Relaxed structures from a DFT study of Sn at the Σ5 (310)[001] symmetric tilt grain boundary in fcc Au

They can include metastable forms and reference structures, such as a clean host or a free molecule. Learned potentials proposed many of the starting structures, and made any amorphous part.

A periodic cell (Au107Sn), relaxed in r2SCAN:
108
Lattice="12.3734 0 0 0 12.3734 0 0 0 12.3734" pbc="T T T"
Au 0.011 0 0.001
Au 4.111 0.001 0
Sn 8.25 -0.001 0.002
Au 2.061 2.064 -0.001
Au 6.169 2.081 0.001
Au 10.329 2.082 0
Au 4.115 4.131 -0.001
Au 8.247 4.14 0
Au 2.061 6.187 0
Au 6.18 6.189 -0.001
Au 10.314 6.186 0.001
Au 0.007 8.242 0
Au 4.114 8.241 -0.001
Au 8.248 8.235 0
Au 2.062 10.308 0.001
Au 6.166 10.293 0.001
Au 10.329 10.292 0
Au 2.062 0 2.067
Au 6.169 0.001 2.081
Au 10.329 0 2.08
Au 0.006 2.063 2.066
Au 4.119 2.063 2.066
Au 8.248 2.083 2.083
Au 2.063 4.124 2.065
Au 6.181 4.13 2.065
Au 10.317 4.128 2.067
Au 0.002 6.185 2.065
Au 4.121 6.185 2.067
Au 8.247 6.188 2.068
Au 2.061 8.248 2.066
Au 6.181 8.245 2.066
Au 10.315 8.243 2.067
Au 0.005 10.308 2.066
Au 4.119 10.309 2.067
Au 8.248 10.291 2.081
Au 4.116 0 4.134
Au 8.249 0 4.137
Au 2.062 2.063 4.127
Au 6.184 2.064 4.132
Au 10.315 2.063 4.131
Au 0.003 4.121 4.126
Au 4.124 4.122 4.127
Au 8.248 4.133 4.135
Au 2.062 6.186 4.127
Au 6.183 6.186 4.127
Au 10.314 6.185 4.127
Au 0 8.248 4.126
Au 4.122 8.249 4.125
Au 8.248 8.242 4.135
Au 2.063 10.31 4.126
Au 6.184 10.309 4.13
Au 10.313 10.309 4.13
Au 0.01 12.372 4.134
Au 2.063 0.001 6.188
Au 10.315 0 6.187
Au 0.001 2.063 6.187
Au 4.122 2.063 6.186
Au 8.248 2.062 6.189
Au 2.063 4.125 6.187
Au 6.183 4.123 6.188
Au 10.313 4.124 6.188
Au 0.002 6.184 6.186
Au 4.123 6.188 6.187
Au 8.248 6.187 6.187
Au 2.061 8.248 6.186
Au 6.184 8.249 6.186
Au 10.315 8.248 6.186
Au 0.003 10.309 6.187
Au 4.123 10.309 6.186
Au 8.249 10.31 6.187
Au 6.183 12.372 6.188
Au 4.117 0 8.24
Au 8.25 0 8.237
Au 2.062 2.063 8.248
Au 6.184 2.064 8.245
Au 10.313 2.065 8.244
Au 0 4.122 8.247
Au 4.122 4.124 8.247
Au 8.247 4.132 8.241
Au 2.061 6.187 8.247
Au 6.183 6.188 8.247
Au 10.314 6.186 8.246
Au 0.002 8.249 8.246
Au 8.25 8.243 8.24
Au 4.123 8.251 8.246
Au 2.064 10.31 8.247
Au 6.184 10.31 8.245
Au 10.316 10.309 8.242
Au 0.009 12.372 8.24
Au 2.061 0 10.308
Au 6.17 0 10.295
Au 10.328 0 10.292
Au 0.003 2.063 10.307
Au 4.119 2.064 10.307
Au 8.247 2.08 10.294
Au 2.061 4.125 10.308
Au 6.181 4.13 10.307
Au 10.313 4.129 10.307
Au 0.002 6.187 10.306
Au 4.12 6.188 10.306
Au 8.248 6.188 10.306
Au 2.061 8.249 10.309
Au 6.181 8.246 10.307
Au 10.315 8.244 10.307
Au 0.004 10.309 10.308
Au 4.118 10.311 10.307
Au 8.248 10.292 10.293
Au 0.008 4.132 12.372

A periodic cell (Au108Sn), relaxed in r2SCAN:
109
Lattice="12.3734 0 0 0 12.3734 0 0 0 12.3734" pbc="T T T"
Au 0.032 0.035 0.032
Au 4.093 0.028 0.022
Au 0.032 4.093 0.031
Au 4.089 4.082 0.026
Au 4.651 2.047 2.052
Sn 2.064 2.057 2.053
Au 8.251 2.059 2.055
Au 11.851 2.071 2.06
Au 6.29 4.234 2.055
Au 10.204 4.244 2.057
Au 2.057 4.647 2.057
Au 8.246 6.25 2.055
Au 4.243 6.286 2.057
Au 12.257 6.297 2.057
Au 2.064 8.246 2.055
Au 6.256 8.246 2.055
Au 10.245 8.245 2.055
Au 4.246 10.196 2.054
Au 8.255 10.242 2.056
Au 12.257 10.204 2.054
Au 2.069 11.841 2.056
Au 6.299 12.249 2.054
Au 10.212 12.258 2.055
Au 0.039 0.035 4.085
Au 4.096 0.025 4.08
Au 0.034 4.09 4.09
Au 4.096 4.083 4.079
Au 8.252 4.146 4.144
Au 4.155 8.242 4.146
Au 12.349 8.25 4.146
Au 8.254 12.347 4.143
Au 6.294 2.059 4.233
Au 10.21 2.061 4.239
Au 6.194 6.183 4.152
Au 10.312 6.186 4.155
Au 2.063 6.29 4.237
Au 8.253 8.246 4.158
Au 2.067 10.201 4.237
Au 6.193 10.306 4.152
Au 10.313 10.311 4.154
Au 2.069 2.057 4.642
Au 8.248 2.059 6.247
Au 6.194 4.152 6.183
Au 10.311 4.154 6.187
Au 4.162 6.18 6.181
Au 8.253 6.193 6.193
Au 12.342 6.186 6.187
Au 2.065 8.247 6.249
Au 6.202 8.244 6.191
Au 10.302 8.247 6.194
Au 4.162 10.306 6.182
Au 8.252 10.299 6.191
Au 12.343 10.308 6.184
Au 6.192 12.338 6.18
Au 10.313 12.341 6.184
Au 4.246 2.061 6.285
Au 12.264 2.062 6.287
Au 2.064 4.237 6.286
Au 2.065 12.253 6.286
Au 2.064 2.059 8.243
Au 6.255 2.058 8.245
Au 10.246 2.06 8.239
Au 4.152 4.145 8.242
Au 12.349 4.146 8.247
Au 8.25 4.16 8.244
Au 2.064 6.249 8.241
Au 6.2 6.191 8.242
Au 10.302 6.194 8.245
Au 4.166 8.243 8.24
Au 8.251 8.245 8.242
Au 12.336 8.248 8.245
Au 2.065 10.242 8.243
Au 6.2 10.297 8.24
Au 10.301 10.3 8.242
Au 4.152 12.345 8.237
Au 8.251 12.331 8.241
Au 12.35 12.346 8.242
Au 4.239 2.056 10.198
Au 8.254 2.059 10.237
Au 12.254 2.057 10.197
Au 2.063 4.24 10.198
Au 2.064 8.244 10.236
Au 2.064 12.254 10.198
Au 6.189 4.151 10.3
Au 10.31 4.153 10.304
Au 4.159 6.183 10.3
Au 8.25 6.192 10.293
Au 12.34 6.186 10.302
Au 6.199 8.244 10.29
Au 10.299 8.247 10.293
Au 4.16 10.306 10.298
Au 8.249 10.298 10.291
Au 12.34 10.311 10.303
Au 6.191 12.338 10.298
Au 10.307 12.339 10.301
Au 2.058 2.062 11.838
Au 6.292 2.057 12.246
Au 2.061 6.289 12.249
Au 2.065 10.202 12.246
Au 10.209 2.059 12.251
Au 8.248 4.144 12.342
Au 6.189 6.18 12.331
Au 10.309 6.186 12.332
Au 4.152 8.241 12.338
Au 8.248 8.245 12.327
Au 12.347 8.249 12.338
Au 6.19 10.306 12.329
Au 10.307 10.309 12.332
Au 8.25 12.346 12.341

A periodic cell (Au73Sn), relaxed in r2SCAN with the first 13 atoms held:
74
Lattice="4.1245 6.5214 0 -4.1245 6.5214 0 0 0 24.7819" pbc="T T T"
Au 1.026 4.708 0.21
Au -3.099 6.746 0.444
Au -0.873 2.308 0.667
Au -1.187 8.827 0.663
Au 1.033 7.198 1.321
Au -1.129 5.269 1.932
Au 3.186 5.262 1.931
Au -1.05 7.106 22.863
Au 3.113 7.107 22.861
Au 1.032 2.493 23.344
Au 1.032 8.75 23.654
Au -1.59 4.627 24.039
Au -0.486 11.145 24.031
Au 1.027 9.787 2.418
Au 1.04 3.204 2.585
Au -1.053 7.796 3.248
Au 3.121 7.797 3.251
Au -3.097 5.857 3.841
Au 1.038 5.843 3.862
Au -1.049 3.898 4.457
Au -1.008 10.421 4.491
Au 1.025 8.479 5.138
Au 1.046 1.942 5.155
Au -1.026 6.475 5.796
Au 3.096 6.501 5.816
Au 1.032 4.538 6.462
Au 1.04 11.056 6.477
Au -1.027 2.635 7.036
Au -1.026 9.123 7.122
Au -3.019 7.173 7.717
Au 0.966 7.175 7.711
Au 3.097 5.15 8.35
Au -1.025 5.174 8.438
Au 1.018 3.254 9.161
Au 1.062 9.775 9.181
Au 3.097 7.737 9.425
Au -1.018 7.859 9.791
Au -3.057 5.939 10.346
Au 1.003 5.928 10.348
Au -1.024 10.645 10.984
Au -1.031 4.274 11.232
Au 0.488 1.842 11.617
Au 1.608 8.34 11.632
Au -1.02 8.355 12.554
Sn 3.116 6.299 12.97
Au 1.143 4.163 13.062
Au 0.934 10.667 13.078
Au -1.031 5.86 13.703
Au -3.139 7.807 14.347
Au 1.088 7.807 14.35
Au -1.017 3.274 14.876
Au -1.033 9.828 14.998
Au -3.095 5.241 15.679
Au 1.042 5.243 15.667
Au -1.035 7.195 16.3
Au 3.103 7.199 16.26
Au 1.019 2.636 16.928
Au 1.052 9.159 16.9
Au -1.018 4.579 17.609
Au -1.039 11.117 17.574
Au -3.091 6.546 18.245
Au 1.035 6.576 18.228
Au -1.04 1.997 18.904
Au -1.02 8.515 18.89
Au 1.022 10.415 19.489
Au 1.04 3.944 19.56
Au -0.959 5.902 20.177
Au 3.03 5.9 20.156
Au -3.092 7.901 20.763
Au 1.036 7.855 20.909
Au -1.062 3.279 21.575
Au -0.994 9.789 21.562
Au -3.097 5.331 21.874
Au 1.04 5.229 22.232

A periodic cell (Au73Sn), relaxed in r2SCAN with the first 13 atoms held:
74
Lattice="4.1245 6.5214 0 -4.1245 6.5214 0 0 0 24.7819" pbc="T T T"
Au 1.026 4.708 0.21
Au -3.099 6.746 0.444
Au -0.873 2.308 0.667
Au -1.187 8.827 0.663
Au 1.033 7.198 1.321
Au -1.129 5.269 1.932
Au 3.186 5.262 1.931
Au -1.05 7.106 22.863
Au 3.113 7.107 22.861
Au 1.032 2.493 23.344
Au 1.032 8.75 23.654
Au -1.59 4.627 24.039
Au -0.486 11.145 24.031
Au 1.034 9.786 2.419
Au 1.04 3.203 2.585
Au -1.045 7.799 3.252
Au 3.127 7.798 3.254
Au -3.091 5.859 3.84
Au 1.042 5.845 3.857
Au -1.042 3.895 4.465
Au -0.999 10.415 4.489
Au 1.038 8.476 5.149
Au 1.053 1.94 5.162
Au -1.015 6.486 5.804
Au 3.109 6.501 5.81
Au 1.041 4.534 6.441
Au 1.051 11.066 6.46
Au -1.008 2.621 7.064
Au -1.009 9.12 7.122
Au 1.013 7.151 7.728
Au -3.018 7.171 7.751
Au 3.11 5.168 8.348
Au -1.015 5.182 8.417
Au 1.069 9.793 9.109
Au 1.066 3.231 9.158
Au 3.124 7.742 9.506
Au -0.969 7.832 9.756
Au 1.013 5.836 10.383
Au -3.003 5.981 10.449
Au -0.958 10.668 10.981
Au -1.05 4.085 11.103
Au 1.339 8.3 11.576
Sn 0.045 1.543 11.997
Au -1.287 8.341 12.483
Au 1.065 4.141 12.913
Au 0.965 10.703 13.015
Au 3.022 6.034 13.574
Au -1.013 5.87 13.659
Au 0.98 7.87 14.299
Au -3.118 7.806 14.525
Au -1.06 3.28 14.865
Au -1.06 9.855 14.927
Au 1.021 5.228 15.608
Au -3.107 5.22 15.672
Au -1.019 7.2 16.317
Au 3.034 7.226 16.289
Au 1.012 9.167 16.897
Au 1.015 2.666 16.979
Au -1.028 4.587 17.58
Au -1.056 11.12 17.571
Au -3.108 6.55 18.232
Au 1.023 6.56 18.227
Au -1.063 1.999 18.904
Au -1.021 8.52 18.908
Au 1.022 10.428 19.481
Au 1.023 3.953 19.574
Au -0.974 5.91 20.17
Au 3.026 5.903 20.158
Au -3.103 7.9 20.761
Au 1.03 7.856 20.911
Au -1.069 3.278 21.571
Au -0.997 9.793 21.564
Au -3.098 5.33 21.876
Au 1.035 5.23 22.231

A periodic cell (Au73Sn), relaxed in r2SCAN with the first 13 atoms held:
74
Lattice="4.1245 6.5214 0 -4.1245 6.5214 0 0 0 24.7819" pbc="T T T"
Au 1.026 4.708 0.21
Au -3.099 6.746 0.444
Au -0.873 2.308 0.667
Au -1.187 8.827 0.663
Au 1.033 7.198 1.321
Au -1.129 5.269 1.932
Au 3.186 5.262 1.931
Au -1.05 7.106 22.863
Au 3.113 7.107 22.861
Au 1.032 2.493 23.344
Au 1.032 8.75 23.654
Au -1.59 4.627 24.039
Au -0.486 11.145 24.031
Au 1.025 9.789 2.411
Au 1.032 3.196 2.587
Au -1.058 7.796 3.252
Au 3.11 7.795 3.253
Au -3.102 5.858 3.836
Au 1.026 5.837 3.859
Au -1.06 3.887 4.462
Au -1.018 10.411 4.487
Au 1.027 1.933 5.163
Au 1.012 8.469 5.151
Au -1.041 6.478 5.803
Au 3.075 6.493 5.81
Au 1.014 4.538 6.447
Au 1.023 11.045 6.452
Au -1.052 2.611 7.064
Au -1.052 9.11 7.121
Au -3.072 7.139 7.732
Au 0.955 7.16 7.746
Au 3.078 5.158 8.348
Au -1.047 5.171 8.415
Au 0.999 3.264 9.094
Au 0.998 9.736 9.167
Au 3.061 7.73 9.505
Au -1.081 7.814 9.754
Au -3.077 5.83 10.383
Au 0.942 5.965 10.46
Au -1.1 10.649 10.976
Au -1.017 4.07 11.098
Au 0.737 1.782 11.562
Sn 2.027 8.051 11.998
Au -0.769 8.329 12.486
Au 0.995 10.651 12.918
Au 1.095 4.178 13.005
Au 3.174 6.025 13.572
Au -1.055 5.86 13.663
Au -3.05 7.867 14.295
Au 1.066 7.79 14.522
Au -0.995 3.272 14.869
Au -1.012 9.845 14.924
Au -3.084 5.223 15.615
Au 1.046 5.209 15.661
Au -1.053 7.196 16.309
Au 3.166 7.221 16.298
Au 1.054 2.639 16.927
Au 1.054 9.186 16.945
Au -1.012 4.584 17.581
Au -1.023 11.116 17.57
Au -3.081 6.531 18.241
Au 1.048 6.57 18.217
Au -1.027 1.997 18.906
Au -1.007 8.515 18.902
Au 1.04 10.425 19.503
Au 1.04 3.948 19.553
Au -0.953 5.903 20.171
Au 3.034 5.903 20.157
Au -3.082 7.904 20.761
Au 1.04 7.854 20.91
Au -1.06 3.279 21.573
Au -0.99 9.795 21.563
Au -3.094 5.34 21.88
Au 1.039 5.228 22.23

A periodic cell (Au73Sn), relaxed in r2SCAN with the first 13 atoms held:
74
Lattice="4.1245 6.5214 0 -4.1245 6.5214 0 0 0 24.7819" pbc="T T T"
Au 1.026 4.708 0.21
Au -3.099 6.746 0.444
Au -0.873 2.308 0.667
Au -1.187 8.827 0.663
Au 1.033 7.198 1.321
Au -1.129 5.269 1.932
Au 3.186 5.262 1.931
Au -1.05 7.106 22.863
Au 3.113 7.107 22.861
Au 1.032 2.493 23.344
Au 1.032 8.75 23.654
Au -1.59 4.627 24.039
Au -0.486 11.145 24.031
Au 1.028 9.794 2.401
Au 1.033 3.198 2.585
Au -1.051 7.802 3.253
Au 3.112 7.801 3.251
Au -3.096 5.866 3.829
Au 1.029 5.845 3.859
Au -1.048 3.894 4.472
Au -1.018 10.416 4.48
Au 1.027 8.485 5.146
Au 1.029 1.95 5.17
Au -1.033 6.511 5.799
Au 3.087 6.513 5.802
Au 1.025 4.556 6.438
Au 1.028 11.062 6.426
Au -1.054 2.604 7.11
Au -1.019 9.126 7.113
Au -3.097 7.161 7.736
Au 1.024 7.16 7.777
Au -1.032 5.212 8.348
Au 3.081 5.213 8.351
Au 1.026 3.273 9.014
Au 1.018 9.761 9.156
Au -0.985 7.776 9.687
Au 3.034 7.78 9.683
Au -3.099 5.842 10.33
Au -0.936 4.126 10.934
Au -1.151 10.664 10.943
Sn 1.012 6.293 11.075
Au 1.02 1.827 11.471
Au -0.489 8.368 12.411
Au 2.518 8.354 12.403
Au 1.024 10.809 12.783
Au 1.021 4.142 13.031
Au 3.121 5.946 13.691
Au -1.075 5.951 13.69
Au -3.107 7.882 14.241
Au 1.026 7.746 14.601
Au -1.064 3.277 14.854
Au -1.017 9.796 14.86
Au -3.1 5.199 15.598
Au 1.024 5.161 15.676
Au -1.109 7.205 16.324
Au 3.158 7.204 16.328
Au 1.023 2.622 16.926
Au 1.03 9.179 16.968
Au -1.036 4.57 17.56
Au -1.038 11.09 17.558
Au 1.028 6.552 18.214
Au -3.099 6.512 18.256
Au -1.043 1.986 18.914
Au -1.025 8.507 18.908
Au 1.026 3.942 19.548
Au 1.028 10.419 19.511
Au -0.965 5.891 20.165
Au 3.02 5.891 20.16
Au -3.093 7.901 20.767
Au 1.028 7.847 20.91
Au -1.068 3.272 21.572
Au -0.999 9.793 21.564
Au -3.096 5.339 21.882
Au 1.033 5.226 22.23

A periodic cell (Au73Sn), relaxed in r2SCAN with the first 13 atoms held:
74
Lattice="4.1245 6.5214 0 -4.1245 6.5214 0 0 0 24.7819" pbc="T T T"
Au 1.026 4.708 0.21
Au -3.099 6.746 0.444
Au -0.873 2.308 0.667
Au -1.187 8.827 0.663
Au 1.033 7.198 1.321
Au -1.129 5.269 1.932
Au 3.186 5.262 1.931
Au -1.05 7.106 22.863
Au 3.113 7.107 22.861
Au 1.032 2.493 23.344
Au 1.032 8.75 23.654
Au -1.59 4.627 24.039
Au -0.486 11.145 24.031
Au 1.032 9.786 2.419
Au 1.031 3.211 2.583
Au -1.054 7.804 3.251
Au 3.117 7.804 3.252
Au -3.095 5.868 3.838
Au 1.029 5.851 3.854
Au -1.057 3.901 4.479
Au -1.004 10.42 4.477
Au 1.03 1.953 5.16
Au 1.032 8.493 5.161
Au -1.032 6.521 5.803
Au 3.09 6.518 5.799
Au 1.029 4.548 6.416
Au 1.03 11.084 6.451
Au -1.016 2.615 7.112
Au -1.052 9.136 7.114
Au 1.031 7.171 7.737
Au -3.098 7.167 7.78
Au -1.041 5.227 8.354
Au 3.096 5.224 8.35
Au 1.028 9.799 9.027
Au 1.023 3.261 9.14
Au -1.086 7.796 9.686
Au 3.143 7.791 9.686
Au 1.027 5.852 10.332
Au -1.147 4.15 10.943
Au -0.931 10.664 10.938
Sn -3.106 6.304 11.065
Au 1.026 8.352 11.484
Au -0.475 1.86 12.406
Au -1.605 8.37 12.402
Au 1.027 4.305 12.784
Au 1.025 10.68 13.033
Au -1.005 5.965 13.69
Au 3.056 5.972 13.691
Au 1.018 7.892 14.246
Au -3.096 7.784 14.611
Au -1.014 3.293 14.858
Au -1.062 9.819 14.851
Au 1.023 5.207 15.592
Au -3.094 5.19 15.679
Au -0.974 7.217 16.331
Au 3.027 7.218 16.324
Au 1.026 9.159 16.887
Au 1.029 2.669 17.012
Au -1.019 4.581 17.562
Au -1.05 11.102 17.552
Au -3.096 6.541 18.228
Au 1.029 6.544 18.241
Au -1.062 1.996 18.911
Au -1.007 8.516 18.915
Au 1.027 10.43 19.474
Au 1.029 3.95 19.587
Au -0.974 5.899 20.166
Au 3.035 5.894 20.158
Au -3.098 7.895 20.762
Au 1.034 7.849 20.915
Au -1.071 3.274 21.569
Au -0.991 9.787 21.566
Au -3.096 5.326 21.878
Au 1.035 5.229 22.235

A periodic cell (Au73Sn), relaxed in r2SCAN with the first 13 atoms held:
74
Lattice="4.1245 6.5214 0 -4.1245 6.5214 0 0 0 24.7819" pbc="T T T"
Au 1.026 4.708 0.21
Au -3.099 6.746 0.444
Au -0.873 2.308 0.667
Au -1.187 8.827 0.663
Au 1.033 7.198 1.321
Au -1.129 5.269 1.932
Au 3.186 5.262 1.931
Au -1.05 7.106 22.863
Au 3.113 7.107 22.861
Au 1.032 2.493 23.344
Au 1.032 8.75 23.654
Au -1.59 4.627 24.039
Au -0.486 11.145 24.031
Au 1.026 9.785 2.414
Au 1.039 3.195 2.585
Au -1.054 7.79 3.25
Au 3.118 7.788 3.248
Au -3.098 5.844 3.846
Au 1.03 5.828 3.862
Au -1.054 3.879 4.458
Au -1.012 10.41 4.49
Au 1.023 8.46 5.146
Au 1.036 1.921 5.159
Au -1.035 6.45 5.804
Au 3.087 6.493 5.806
Au 1.011 4.521 6.459
Au 1.041 11.036 6.473
Au -1.036 2.61 7.049
Au -1.039 9.081 7.095
Au -3.023 7.105 7.732
Au 0.946 7.11 7.731
Au 3.087 5.135 8.325
Au -1.042 5.114 8.532
Au 1.036 3.203 9.103
Au 1.002 9.718 9.116
Au 3.085 7.708 9.439
Au -1.044 7.809 9.817
Au -3.121 5.942 10.441
Au 1.038 5.966 10.449
Au -1.053 10.595 10.934
Sn -1.025 4.355 11.364
Au 0.461 1.913 11.627
Au 1.615 8.448 11.642
Au -1.028 8.376 12.573
Au 3.084 6.346 12.935
Au 1.212 4.25 13.092
Au 0.836 10.796 13.073
Au -1.03 5.914 13.771
Au -3.173 7.859 14.332
Au 1.109 7.866 14.337
Au -1.023 3.321 14.9
Au -1.031 9.871 15.004
Au -3.128 5.303 15.675
Au 1.069 5.309 15.675
Au 3.098 7.247 16.244
Au -1.036 7.25 16.306
Au 1.022 2.673 16.927
Au 1.05 9.196 16.898
Au -1.018 4.623 17.587
Au -1.041 11.148 17.584
Au -3.102 6.58 18.24
Au 1.04 6.61 18.234
Au -1.04 2.025 18.901
Au -1.019 8.542 18.896
Au 1.032 10.44 19.482
Au 1.03 3.965 19.558
Au -0.964 5.922 20.171
Au 3.029 5.916 20.163
Au -3.093 7.912 20.763
Au 1.034 7.868 20.908
Au -1.065 3.284 21.573
Au -0.995 9.8 21.561
Au -3.096 5.336 21.875
Au 1.034 5.233 22.233

A periodic cell (Au73Sn), relaxed in r2SCAN with the first 13 atoms held:
74
Lattice="4.1245 6.5214 0 -4.1245 6.5214 0 0 0 24.7819" pbc="T T T"
Au 1.026 4.708 0.21
Au -3.099 6.746 0.444
Au -0.873 2.308 0.667
Au -1.187 8.827 0.663
Au 1.033 7.198 1.321
Au -1.129 5.269 1.932
Au 3.186 5.262 1.931
Au -1.05 7.106 22.863
Au 3.113 7.107 22.861
Au 1.032 2.493 23.344
Au 1.032 8.75 23.654
Au -1.59 4.627 24.039
Au -0.486 11.145 24.031
Au 1.03 9.783 2.424
Au 1.038 3.192 2.589
Au -1.05 7.792 3.252
Au 3.118 7.785 3.253
Au -3.093 5.839 3.846
Au 1.029 5.822 3.859
Au -1.05 3.864 4.476
Au -1.006 10.398 4.49
Au 1.036 1.916 5.167
Au 1.031 8.45 5.16
Au -1.03 6.451 5.795
Au 3.091 6.465 5.801
Au 1.013 4.498 6.458
Au 1.049 11.017 6.481
Au -1.028 2.579 7.119
Au -1.03 9.096 7.129
Au -3.007 7.129 7.749
Au 0.945 7.128 7.743
Au 3.087 5.127 8.336
Au -1.032 5.141 8.474
Au 1.014 3.233 9.214
Au 1.05 9.758 9.23
Sn 3.09 7.654 9.519
Au -1.025 7.839 9.821
Au -3.037 5.916 10.461
Au 0.968 5.91 10.463
Au -1.035 10.671 10.983
Au -1.037 4.231 11.287
Au 0.416 1.785 11.727
Au 1.629 8.306 11.727
Au -1.042 8.401 12.553
Au 1.147 4.203 13.041
Au 0.9 10.729 13.045
Au 3.087 6.246 13.278
Au -1.038 5.917 13.694
Au -3.121 7.902 14.393
Au 1.044 7.901 14.388
Au -1.034 3.341 14.855
Au -1.04 9.921 14.982
Au -3.121 5.317 15.641
Au 1.049 5.316 15.632
Au 3.09 7.266 16.243
Au -1.041 7.259 16.306
Au 1.018 2.703 16.939
Au 1.039 9.227 16.909
Au -1.025 4.634 17.565
Au -1.044 11.171 17.576
Au -3.104 6.588 18.227
Au 1.033 6.612 18.219
Au -1.048 2.033 18.892
Au -1.02 8.553 18.897
Au 1.029 10.456 19.483
Au 1.026 3.977 19.554
Au -0.968 5.927 20.162
Au 3.026 5.928 20.159
Au -3.096 7.92 20.756
Au 1.03 7.874 20.905
Au -1.068 3.287 21.57
Au -0.998 9.807 21.559
Au -3.096 5.345 21.877
Au 1.033 5.234 22.228

A slab (Au73Sn), relaxed in r2SCAN with the first 13 atoms held:
74
Lattice="4.1245 6.5214 0 -4.1245 6.5214 0 0 0 36.54" pbc="T T F"
Au -1.081 7.122 14.094
Au 3.123 7.103 14.099
Au 1.027 2.547 14.554
Au 1.032 8.751 14.861
Au -1.549 4.609 15.233
Au -0.486 11.129 15.25
Au 1.041 4.746 16.232
Au -3.088 6.739 16.375
Au -0.86 2.296 16.656
Au -1.196 8.816 16.657
Au 1.034 7.236 17.334
Au -1.137 5.313 17.918
Au 3.206 5.315 17.925
Sn -1 9.819 6.271
Au -3.128 5.248 7.007
Au 1.111 5.25 6.984
Au -1.009 7.108 7.384
Au 3.119 7.147 7.525
Au 1.007 2.508 7.947
Au 1.111 9.034 7.946
Au -0.995 4.469 8.645
Au -1.036 11.036 8.885
Au -3.034 6.573 9.485
Au 1.002 6.598 9.471
Au -1.016 2.001 10.071
Au -1.011 8.525 10.125
Au 1.075 10.406 10.664
Au 1.013 3.947 10.761
Au -0.974 5.876 11.356
Au 3.025 5.904 11.386
Au -3.1 7.894 11.99
Au 1.027 7.839 12.128
Au -1.068 3.255 12.753
Au -0.996 9.796 12.763
Au -3.094 5.311 13.088
Au 1.011 5.254 13.464
Au 1.037 9.825 18.423
Au 1.036 3.231 18.588
Au -1.045 7.836 19.272
Au 3.115 7.837 19.272
Au -3.087 5.895 19.86
Au 1.034 5.877 19.874
Au -1.043 3.943 20.483
Au -1.009 10.47 20.49
Au 1.041 1.99 21.177
Au 1.032 8.529 21.174
Au 3.096 6.548 21.836
Au -1.023 6.547 21.85
Au 1.023 4.609 22.473
Au 1.051 11.128 22.488
Au -1.023 2.665 23.104
Au -1.029 9.181 23.111
Au -3.083 7.233 23.779
Au 1.032 7.234 23.782
Au 3.1 5.242 24.411
Au -1.026 5.273 24.482
Au 1.018 3.324 25.079
Au 1.057 9.844 25.09
Au 3.098 7.878 25.694
Au -1.025 7.845 25.792
Au -3.083 5.948 26.402
Au 1.031 5.945 26.401
Au -1.028 10.442 27.002
Au -1.025 4.213 27.159
Au 0.966 2.044 27.589
Au 1.107 8.562 27.594
Au 3.097 6.455 28.272
Au 1.271 4.433 29.14
Au 0.801 10.957 29.137
Au -1.025 8.774 29.482
Au -1.027 2.774 29.608
Au -1.025 5.757 29.755
Au -3.258 7.253 30.052
Au 1.208 7.252 30.058

A slab (Au74Sn), relaxed in r2SCAN with the first 13 atoms held:
75
Lattice="4.1245 6.5214 0 -4.1245 6.5214 0 0 0 36.54" pbc="T T F"
Au -1.081 7.122 14.094
Au 3.123 7.103 14.099
Au 1.027 2.547 14.554
Au 1.032 8.751 14.861
Au -1.549 4.609 15.233
Au -0.486 11.129 15.25
Au 1.041 4.746 16.232
Au -3.088 6.739 16.375
Au -0.86 2.296 16.656
Au -1.196 8.816 16.657
Au 1.034 7.236 17.334
Au -1.137 5.313 17.918
Au 3.206 5.315 17.925
Sn 0.878 7.729 5.691
Au -1.012 9.762 6.429
Au 1.093 5.202 6.884
Au -3.253 5.221 6.986
Au -1.227 7.075 7.346
Au 3.1 7.206 7.349
Au 0.914 2.568 8.005
Au 1.176 9.135 8.098
Au -0.997 4.581 8.672
Au -1.116 11.112 8.907
Au -3.112 6.588 9.466
Au 0.977 6.617 9.453
Au -1.032 2.012 10.093
Au -1.026 8.524 10.089
Au 1.042 10.441 10.666
Au 0.993 3.954 10.76
Au -0.996 5.907 11.365
Au 3.002 5.922 11.403
Au -3.099 7.906 11.982
Au 1.02 7.867 12.124
Au -1.068 3.276 12.755
Au -1.01 9.805 12.763
Au -3.102 5.322 13.095
Au 1.005 5.26 13.456
Au 1.036 9.825 18.417
Au 1.037 3.225 18.587
Au -1.046 7.831 19.272
Au 3.117 7.833 19.269
Au -3.086 5.888 19.86
Au 1.034 5.87 19.871
Au -1.043 3.933 20.481
Au -1.007 10.459 20.486
Au 1.04 1.98 21.177
Au 1.034 8.516 21.171
Au -1.021 6.535 21.848
Au 3.096 6.535 21.835
Au 1.025 4.595 22.47
Au 1.051 11.115 22.483
Au -1.023 2.65 23.102
Au -1.028 9.166 23.108
Au -3.082 7.216 23.778
Au 1.032 7.217 23.782
Au 3.101 5.225 24.409
Au -1.025 5.254 24.477
Au 1.019 3.305 25.075
Au 1.056 9.824 25.085
Au 3.099 7.859 25.691
Au -1.025 7.823 25.788
Au -3.082 5.924 26.398
Au 1.031 5.921 26.398
Au -1.028 10.418 26.999
Au -1.024 4.189 27.153
Au 0.968 2.017 27.586
Au 1.106 8.537 27.589
Au 3.099 6.429 28.267
Au 1.27 4.405 29.135
Au 0.803 10.929 29.131
Au -1.024 8.742 29.475
Au -1.027 2.743 29.6
Au -1.025 5.724 29.759
Au -3.257 7.222 30.05
Au 1.208 7.22 30.052
